Relaxed surfaces of Sr2SiSe4 (P21/c)

Miller indices refer to the conventional cell with roughly a = 8.6 Å, b = 7.2 Å, c = 13.7 Å, beta = 108.0°. A slab's termination, or an adsorbate's site, needn't be the most stable one. Unless it was free, the lattice is the bulk crystal's, which may come from another functional.

A (110) slab (32 Se, 8 Si and 16 Sr atoms), relaxed in r2SCAN+rVV10 with the first 24 atoms held:
56
Lattice="10.992 0 0 -3.2746 13.334 0 0 0 24.4028" pbc="T T F"
Se 4.09 7.667 10.135
Se 5.583 0.965 10.306
Sr 0.483 2.225 10.408
Se 8.551 3.542 10.713
Sr -1.484 8.811 10.799
Se 3.19 3.711 10.862
Se 1.395 10.087 11.021
Se 6.732 10.417 10.955
Sr 5.955 5.322 11.051
Se -1.471 12.825 11.238
Se 0.108 6.144 11.308
Sr 4.008 11.913 11.418
Sr 3.709 1.421 12.985
Se 7.61 7.19 13.095
Se 9.188 0.509 13.165
Se 0.986 2.917 13.448
Se 6.322 3.247 13.382
Sr 1.762 8.012 13.352
Se 4.528 9.623 13.541
Sr 9.202 4.523 13.604
Se -0.834 9.792 13.69
Sr 7.235 11.109 13.994
Se 2.134 12.369 14.097
Se 3.628 5.667 14.267
Se 2.653 1.523 7.918
Se 1.049 8.249 7.858
Se -0.383 4.246 7.983
Se 5.392 4.065 8.087
Sr 7.806 2.245 8.235
Se -2.091 10.735 8.176
Se 3.625 10.918 8.33
Sr 6.144 9.17 8.355
Sr 2.268 5.626 8.666
Sr 0.546 12.149 8.84
Se 9.698 0.112 9.034
Se 8.001 6.77 9.079
Si 4.185 2.49 9.199
Si 2.514 9.149 9.253
Si 9.622 5.307 9.718
Si 7.944 11.979 9.814
Si -0.226 1.355 14.588
Si -1.905 8.027 14.684
Si 5.204 4.185 15.15
Si 3.532 10.844 15.204
Se -0.284 6.564 15.324
Se -1.98 13.222 15.369
Sr 7.171 1.185 15.563
Sr 5.449 7.708 15.737
Sr 1.573 4.164 16.048
Se 4.093 2.416 16.072
Se 9.808 2.599 16.227
Sr -0.088 11.089 16.168
Se 2.326 9.269 16.316
Se 8.1 9.088 16.419
Se 6.669 5.085 16.545
Se 5.064 11.811 16.485

A (10-2) slab (32 Se, 8 Si and 16 Sr atoms), relaxed in r2SCAN+rVV10:
56
Lattice="7.0007 0 0 0 18.2152 0 0 0 25.4879" pbc="T T F"
Se 5.36 5.642 7.945
Se 5.142 14.749 7.945
Sr 5.611 2.629 7.953
Sr 4.89 11.737 7.953
Se 3.353 9.082 8.142
Se 0.147 18.189 8.142
Se 3.729 0.23 8.351
Se 6.773 9.338 8.351
Se 1.676 3.352 8.551
Se 1.825 12.459 8.551
Sr 1.391 6.665 8.661
Sr 2.11 15.773 8.661
Si 1.819 1.147 9.121
Si 1.682 10.254 9.121
Si 5.191 5.298 10.172
Si 5.31 14.405 10.172
Se 5.278 3.135 10.899
Sr 4.97 8.995 10.916
Se 5.223 12.242 10.899
Sr 5.531 18.103 10.916
Se 3.33 6.241 11.058
Se 0.17 15.349 11.058
Se 6.832 6.431 11.283
Se 3.669 15.539 11.283
Se 1.662 0.739 11.378
Se 1.838 9.846 11.378
Sr 1.46 3.787 11.695
Sr 2.04 12.895 11.695
Sr 4.961 5.809 13.792
Sr 5.54 14.916 13.792
Se 5.163 8.857 14.11
Se 5.338 17.965 14.11
Se 3.332 3.165 14.205
Se 0.168 12.273 14.205
Se 6.83 3.355 14.43
Se 3.671 12.462 14.43
Sr 1.47 0.601 14.572
Se 1.778 6.462 14.589
Sr 2.031 9.709 14.572
Se 1.723 15.569 14.589
Si 1.691 4.298 15.316
Si 1.809 13.406 15.316
Si 5.319 8.449 16.367
Si 5.182 17.557 16.367
Sr 4.891 2.931 16.827
Sr 5.61 12.039 16.827
Se 5.176 6.244 16.937
Se 5.325 15.352 16.937
Se 3.272 0.258 17.137
Se 0.228 9.366 17.137
Se 6.853 0.514 17.346
Se 3.648 9.622 17.346
Se 1.859 3.954 17.543
Sr 2.111 6.967 17.535
Se 1.641 13.062 17.543
Sr 1.39 16.075 17.535

A (010) slab (32 Se, 8 Si and 16 Sr atoms), relaxed in r2SCAN+rVV10 with the first 24 atoms held:
56
Lattice="8.4743 0 0 -4.2475 13.0567 0 0 0 29.6878" pbc="T T F"
Sr -1.09 4.713 12.835
Sr 3.186 4.978 12.851
Se 0.874 7.089 12.981
Se 5.495 7.222 13.047
Se 7.619 0.694 13.14
Si 1.107 1.813 13.057
Si -1.017 8.342 13.131
Se 2.997 0.56 13.207
Sr 1.062 11.506 13.337
Sr -3.214 11.241 13.352
Se 1.144 3.362 14.721
Se 5.19 3.419 14.701
Se -0.964 9.638 14.987
Se 3.083 9.695 14.967
Sr 7.441 1.815 16.335
Sr 3.165 1.55 16.351
Se -3.392 12.363 16.548
Se 1.229 12.496 16.481
Si 5.244 4.715 16.557
Se -1.268 5.835 16.64
Si 3.12 11.243 16.631
Se 3.353 5.968 16.707
Sr 1.041 8.079 16.837
Sr 5.317 8.344 16.853
Se 5.012 3.019 7.871
Se 3.022 9.572 8.039
Si 5.155 4.515 9.518
Se -1.382 5.744 9.584
Se -3.473 12.389 9.558
Sr 7.279 1.685 9.714
Si 3.126 11.096 9.666
Se 3.299 5.831 9.796
Sr 3.262 1.239 9.902
Sr 1.154 8.001 9.991
Sr 5.195 8.207 9.977
Se 1.232 12.336 9.959
Se 1.156 3.114 11.171
Se 5.189 3.177 11.395
Se -0.992 9.826 11.389
Se 3.146 9.857 11.593
Se 1.081 3.2 18.094
Se 5.219 3.231 18.299
Se -0.963 9.88 18.293
Se 3.07 9.942 18.517
Se 2.994 0.721 19.728
Sr -0.968 4.849 19.711
Sr 3.073 5.056 19.696
Sr 0.965 11.817 19.786
Se 0.928 7.226 19.892
Si 1.101 1.961 20.022
Sr -3.053 11.371 19.973
Se 7.7 0.668 20.13
Se 5.609 7.313 20.104
Si -0.928 8.541 20.17
Se 1.205 3.484 21.649
Se -0.785 10.038 21.817

A (212) slab (64 Se, 16 Si and 32 Sr atoms), relaxed in r2SCAN+rVV10 with the first 52 atoms held:
112
Lattice="16.3663 0 0 -6.5872 16.9979 0 0 0 28.2032" pbc="T T F"
Se 6.79 8.062 12.15
Se -4.607 16.592 12.113
Sr 9.333 2.439 12.205
Sr 1.183 2.627 12.393
Sr -2.559 10.777 12.398
Se 3.832 16.506 12.424
Si 5.097 2.54 12.495
Se -1.587 4.263 12.541
Se -1.251 7.932 12.514
Si 9.923 11.014 12.524
Se 6.712 4.121 12.621
Sr 5.63 10.954 12.599
Sr 4.149 6.044 12.819
Se 3.067 12.877 12.797
Si -0.144 5.984 12.895
Se 11.03 9.066 12.905
Se 11.366 12.735 12.878
Si 4.683 14.458 12.924
Se 5.947 0.492 12.995
Sr 12.338 6.221 13.021
Sr 8.596 14.371 13.025
Sr 0.446 14.559 13.214
Se 14.386 0.406 13.306
Se 2.989 8.936 13.269
Se 0.098 11.52 14.031
Se 11.794 3.312 14.076
Se 8.362 11.365 14.127
Se 3.692 3.157 14.173
Se 0.801 5.741 14.934
Se 5.77 14.271 14.897
Sr 3.344 0.118 14.989
Sr 11.561 0.306 15.178
Sr 7.818 8.456 15.182
Se -2.157 14.185 15.209
Si 15.474 0.219 15.279
Se 8.79 1.942 15.325
Se 9.126 5.611 15.299
Si 3.934 8.693 15.309
Se 0.723 1.8 15.406
Sr -0.359 8.633 15.384
Sr 14.526 3.723 15.604
Se -2.922 10.556 15.582
Si 10.233 3.663 15.679
Se 5.041 6.745 15.689
Se 5.377 10.414 15.663
Si -1.307 12.137 15.708
Sr 6.349 3.9 15.805
Sr 2.606 12.05 15.81
Se 9.737 15.169 15.779
Sr 10.823 12.238 15.999
Se 13.366 6.615 16.053
Se 1.81 15.083 16.09
Se 9.373 4.078 8.128
Se 7.349 7.947 8.441
Se -4.276 16.176 8.439
Se -2.488 11.637 8.776
Se 0.429 14.53 9.06
Se 12.357 6.342 9.433
Sr 14.546 4.254 9.602
Si 10.825 4.648 9.691
Sr 6.972 5.092 9.689
Se -0.292 1.673 9.798
Se 4.3 6.646 9.804
Se 4.587 10.253 9.789
Si -0.866 12.79 9.811
Sr 2.956 12.899 9.796
Sr -4.751 13.381 9.87
Si 5.819 8.322 10.019
Se 9.042 15.108 10.049
Si -5.713 16.707 10.069
Sr 9.725 8.219 10.249
Se 12.004 2.74 10.303
Sr -1.948 16.597 10.298
Se 9.142 11.208 10.435
Se 4.179 2.683 10.454
Sr 1.989 8.56 10.465
Se 0.614 11.19 10.533
Sr 13.318 0.007 10.57
Se 1.342 5.624 11.223
Se 6.009 13.899 11.17
Se 9.674 5.405 11.53
Se -1.965 13.761 11.572
Se 5.755 0.916 16.631
Se 10.482 9.272 16.673
Se 14.147 0.778 17.034
Se 2.448 9.052 16.98
Sr 6.838 14.67 17.634
Se 3.176 3.487 17.67
Sr 1.801 6.117 17.738
Se -0.389 11.994 17.749
Se 11.014 3.469 17.768
Se 8.152 11.937 17.9
Sr -0.849 15.078 17.905
Sr 10.431 6.458 17.954
Si 2.916 14.968 18.134
Si -2.029 6.355 18.184
Se 4.527 16.567 18.154
Sr 8.541 1.296 18.333
Sr 0.834 1.778 18.407
Si 4.656 1.887 18.392
Se -0.797 4.424 18.414
Se -0.51 8.031 18.399
Se 4.082 13.004 18.405
Sr -3.182 9.585 18.514
Si 9.331 10.029 18.512
Sr 5.61 10.423 18.601
Se 7.799 8.335 18.771
Se 3.361 0.147 19.143
Se 6.278 3.039 19.427
Se 12.807 6.73 19.763
Se 1.478 15.499 19.764
Se 10.783 10.599 20.076

A (012) slab (80 Se, 20 Si and 40 Sr atoms), relaxed in r2SCAN+rVV10:
140
Lattice="8.4743 0 0 -4.2475 19.1447 0 0 0 39.5881" pbc="T T F"
Se 5.089 12.402 7.813
Se 7.31 2.809 7.985
Si 5.184 14.456 8.439
Si -1.084 4.889 8.541
Se -1.339 15.403 8.65
Se 0.863 5.858 8.694
Se 5.507 5.908 8.943
Se 3.305 15.393 9.035
Se 1.117 10.088 9.662
Se 3.225 0.323 9.789
Sr -1.048 12.2 10.029
Sr 3.054 7.75 10.165
Se 5.237 9.994 10.218
Se 7.334 0.211 10.266
Sr 1.065 2.38 10.269
Sr 5.235 2.474 10.426
Sr -0.917 7.898 10.375
Sr 3.12 12.218 10.432
Sr 0.895 17.111 10.448
Sr -3.077 17.272 10.573
Se 0.857 13.945 11.736
Se 3.007 4.134 11.929
Se -0.844 4.242 12.038
Se -2.969 13.801 12.011
Si 7.379 0 12.546
Se 1.175 7.347 12.543
Si 5.27 9.597 12.468
Se 5.189 7.346 12.564
Si 1.121 5.074 12.769
Si -1.023 14.603 12.809
Se -1.035 16.892 12.821
Se 3.074 16.911 12.832
Se 0.873 0.807 13.289
Se 5.478 0.937 13.349
Se -1.228 10.32 13.278
Se 3.36 10.443 13.372
Sr 3.169 2.472 14.788
Sr -1.09 7.17 14.772
Sr 7.452 2.658 14.996
Se 1.166 4.893 15.037
Se 5.191 4.941 15.039
Sr 3.196 7.357 15.007
Se -0.922 14.173 15.033
Se 3.072 14.224 15.034
Sr 1.049 11.736 15.114
Sr -3.221 16.443 15.077
Sr 5.338 11.962 15.224
Sr 1.067 16.662 15.236
Se 0.869 8.762 16.54
Se 5.494 8.827 16.643
Se -1.248 18.142 16.738
Se 3.372 18.308 16.778
Se 1.175 2.21 17.216
Se 5.206 2.229 17.278
Si 5.242 4.499 17.256
Si 3.121 14.038 17.298
Si -1.025 9.516 17.545
Se -0.991 11.783 17.522
Si -3.134 19.115 17.543
Se 3.087 11.791 17.573
Se 7.2 5.233 18.119
Se 5.08 14.862 18.071
Se 1.234 14.985 18.139
Se 3.356 5.272 18.262
Sr 7.391 2.105 19.491
Sr -1.084 16.507 19.61
Sr 3.19 2.277 19.706
Se -0.974 9.046 19.757
Se 3.08 9.097 19.779
Sr 5.259 11.342 19.806
Sr 3.194 16.708 19.782
Se -3.1 18.952 19.809
Se 0.953 19.003 19.831
Sr 1.037 6.628 19.882
Sr 1.063 11.542 19.978
Sr 5.31 6.8 20.097
Se 0.871 3.633 21.326
Se -1.255 13.065 21.449
Se 5.501 3.672 21.469
Se 3.374 13.187 21.517
Si 3.113 8.934 22.045
Se -3.107 16.258 22.015
Si 1.005 18.533 22.043
Se 0.971 16.266 22.066
Si 7.459 4.406 22.332
Se -0.979 6.676 22.31
Si 5.332 14.011 22.29
Se 3.052 6.695 22.372
Se 5.082 9.742 22.81
Se 1.227 9.907 22.85
Se 7.207 0.078 22.945
Se 3.358 0.143 23.048
Sr -1.087 11.387 24.352
Sr 3.116 16.088 24.364
Se 7.51 3.963 24.549
Sr 3.2 11.606 24.511
Sr -1.07 16.314 24.474
Sr 1.031 1.547 24.581
Se 3.061 4.011 24.551
Sr 5.249 6.247 24.592
Se 5.381 13.825 24.554
Se 0.901 13.877 24.555
Sr 5.316 1.735 24.817
Sr 1.058 6.433 24.8
Se -1.251 7.968 26.239
Se -3.381 17.606 26.216
Se 3.354 8.098 26.299
Se 1.207 17.729 26.31
Si 3.106 3.831 26.819
Se 5.379 11.138 26.756
Se 1.014 11.157 26.767
Si 1.002 13.446 26.78
Se 3.052 1.557 27.045
Se 7.512 1.559 27.024
Si 5.322 8.904 27.043
Si 3.184 18.452 27.12
Se 5.071 4.663 27.55
Se 2.948 14.248 27.577
Se 1.22 4.771 27.659
Se -0.878 14.105 27.852
Sr 3.056 10.778 29.015
Sr -0.916 10.938 29.14
Sr 5.144 1.007 29.213
Sr -1.008 6.431 29.163
Sr -3.14 15.831 29.156
Sr 3.162 6.525 29.32
Se 5.367 8.694 29.322
Sr 1.173 1.155 29.423
Se 3.217 18.055 29.37
Sr 1.027 15.849 29.559
Se 1.002 8.582 29.799
Se -1.138 17.961 29.926
Se 7.194 2.997 30.645
Se 5.148 12.657 30.554
Se 3.364 3.047 30.895
Se 1.319 12.646 30.938
Si 5.311 4.016 31.047
Si 3.27 13.593 31.149
Se 5.391 6.095 31.603
Se 3.365 15.647 31.775

A (100) slab (32 Se, 8 Si and 16 Sr atoms), relaxed in r2SCAN+rVV10:
56
Lattice="7.0007 0 0 0 13.7302 0 0 0 30.4366" pbc="T T F"
Sr 2.052 0.375 8.107
Se 5.372 6.447 8.069
Sr 1.448 7.24 8.107
Se 5.129 13.312 8.069
Se 3.578 2.808 9.027
Se 6.923 9.673 9.027
Se 0.181 2.552 9.069
Se 3.32 9.417 9.069
Si 5.287 1.377 9.447
Si 5.214 8.242 9.447
Sr 5.483 4.76 10.672
Se 1.729 5.862 10.659
Sr 5.018 11.626 10.672
Se 1.772 12.727 10.659
Sr 1.987 2.049 11.622
Sr 1.514 8.914 11.622
Se 5.193 0.89 11.689
Se 5.308 7.756 11.689
Si 1.783 5.436 12.885
Si 1.717 12.301 12.885
Se 0.091 4.006 13.338
Se 3.641 4.225 13.289
Se 3.409 10.871 13.338
Se 6.86 11.09 13.289
Se 1.861 0.389 14.222
Se 1.639 7.254 14.222
Sr 5.458 6.41 14.606
Sr 5.044 13.275 14.606
Sr 1.957 3.077 15.831
Sr 1.543 9.942 15.831
Se 5.14 2.232 16.215
Se 5.361 9.097 16.215
Se 0.14 5.261 17.148
Se 3.592 5.481 17.099
Se 3.36 12.127 17.148
Se 6.909 12.346 17.099
Si 5.283 4.051 17.551
Si 5.218 10.916 17.551
Se 1.808 1.731 18.748
Se 1.692 8.596 18.748
Sr 5.014 0.572 18.815
Sr 5.487 7.438 18.815
Se 5.229 3.625 19.777
Sr 1.983 4.726 19.764
Se 5.272 10.49 19.777
Sr 1.518 11.591 19.764
Si 1.713 1.244 20.989
Si 1.787 8.109 20.989
Se 6.82 0.069 21.368
Se 0.077 6.679 21.41
Se 3.681 6.935 21.368
Se 3.423 13.544 21.41
Sr 4.949 2.247 22.33
Sr 5.553 9.112 22.33
Se 1.872 3.04 22.368
Se 1.629 9.905 22.368

A (011) slab (32 Se, 8 Si and 16 Sr atoms), relaxed in r2SCAN+rVV10:
56
Lattice="8.4743 0 0 -4.2475 14.8151 0 0 0 26.4335" pbc="T T F"
Se -1.316 9.378 8.043
Si 5.247 8.348 8.173
Se -0.946 13.435 8.224
Se 1.118 6.035 8.261
Se 5.163 6.199 8.253
Se 3.361 9.447 8.388
Sr 1.182 0.658 8.475
Sr 5.184 0.896 8.642
Se 3.077 13.556 8.634
Se -0.833 2.907 9.052
Se 3.021 2.928 9.13
Si 1.07 4.149 9.399
Sr 0.932 11.288 9.489
Sr -3.052 11.52 9.581
Sr -1.069 6.727 10.373
Sr 3.098 6.893 10.551
Si 3.136 13.99 10.919
Se 0.869 0.136 11.5
Se 5.5 0.254 11.611
Se 1.079 4.701 11.629
Se 5.218 4.803 11.694
Se 0.847 8.817 11.66
Se 5.496 8.855 11.759
Se 3.102 11.904 11.759
Se -1 11.952 11.804
Sr 3.145 2.441 12.317
Sr 7.445 2.569 12.37
Si -1.044 9.758 12.472
Si 5.271 5.058 13.961
Sr -3.218 12.247 14.063
Sr 1.081 12.375 14.116
Se 5.227 2.864 14.629
Se 1.125 2.911 14.674
Se -1.269 5.961 14.674
Se -0.991 10.012 14.739
Se 3.38 5.998 14.774
Se 3.147 10.114 14.804
Se -1.273 14.562 14.823
Se 3.358 14.68 14.934
Si 1.091 0.825 15.515
Sr 1.129 7.922 15.883
Sr 5.295 8.089 16.061
Sr 7.279 3.295 16.853
Sr 3.295 3.527 16.945
Si 3.157 10.666 17.034
Se 1.206 11.887 17.304
Se 5.059 11.908 17.382
Se 1.15 1.259 17.8
Sr -0.957 13.919 17.792
Se 0.865 5.368 18.045
Sr 3.045 14.157 17.959
Se 5.173 1.38 18.209
Se -0.936 8.616 18.18
Se 3.109 8.78 18.173
Si -1.02 6.467 18.261
Se 5.543 5.437 18.39
